Crystal record: La2IrRu2Ni (C2/m)

This crystal was modelled from La2Ru3Ni (R-3m; itself a constructed crystal) by replacing 33.3% of the Ru by Ir in an ordered pattern.

We optimised the atoms and lattice with plane-wave r2SCAN in VASP, keeping the symmetry. For comparison we relaxed it with PBEsol (VASP), the machine-learned potential SevenNet-l3i5 and N12 (VASP).

Computing times, on virtual CPUs of a shared Intel Xeon server
Method | k-points | One run
r2SCAN (VASP) | 9×9×9 | 3.9 min on 16 CPUs
PBEsol (VASP) | 9×9×9 | 2.4 min on 8 CPUs
N12 (VASP) | 9×9×9 | 2.7 min on 4 CPUs
LAK (VASP) | 9×9×9 | 15 min on 4 CPUs
SevenNet-l3i5 | n/a | under 1 s on 1 CPU
One run is the wall time to compute the 6-atom cell from scratch, at fixed geometry with those k-points, plus any analysis of its bands, orbitals and charges, which differs between methods.

The properties listed below are for a state with no moment on Ni. N12 is a nonseparable gradient functional of the Minnesota family, fitted to molecules and solids. The density of states is a broadened average over interpolated bands, and can be 20% or more from the value at the Fermi level itself.

The crystal is monoclinic (C2/m). Its primitive cell in JSON:
{"lattice_angstrom": [[2.5517, 1.7033, 4.3972], [-2.5517, 1.7033, 4.3972], [0.0, -3.209, 4.3294]], "species": ["Ni", "Ir", "Ru", "Ru", "La", "La"], "fractional": [[0.0, 0.0, 0.0], [0.0, 0.0, 0.5], [0.5, 0.0, 0.0], [0.0, 0.5, 0.0], [0.3778, 0.3778, 0.3688], [0.6222, 0.6222, 0.6312]]}

At 0 K, SevenNet-l3i5 finds no imaginary vibration in a supercell of 48 atoms. Its r2SCAN energy of mixing from La2Ru3Ni and La2Ir3Ni in the R-3m structure is −4 meV/atom.

Formation energy (eV/atom): r2SCAN gives −0.387, PBEsol gives −0.336, SevenNet-l3i5 gives −0.370, N12 gives −0.366
Volume per atom (Å³): r2SCAN gives 18.27, PBEsol gives 17.72, SevenNet-l3i5 gives 18.79, N12 gives 17.94
Bulk modulus (GPa): SevenNet-l3i5 gives 132
Density of states within 0.4 eV of E_F (states/eV per atom): r2SCAN gives 0.78, PBEsol gives 0.86, N12 gives 0.88

It has no band gap in r2SCAN. r2SCAN in the program GPAW has no result, as it didn't converge within the allowed steps.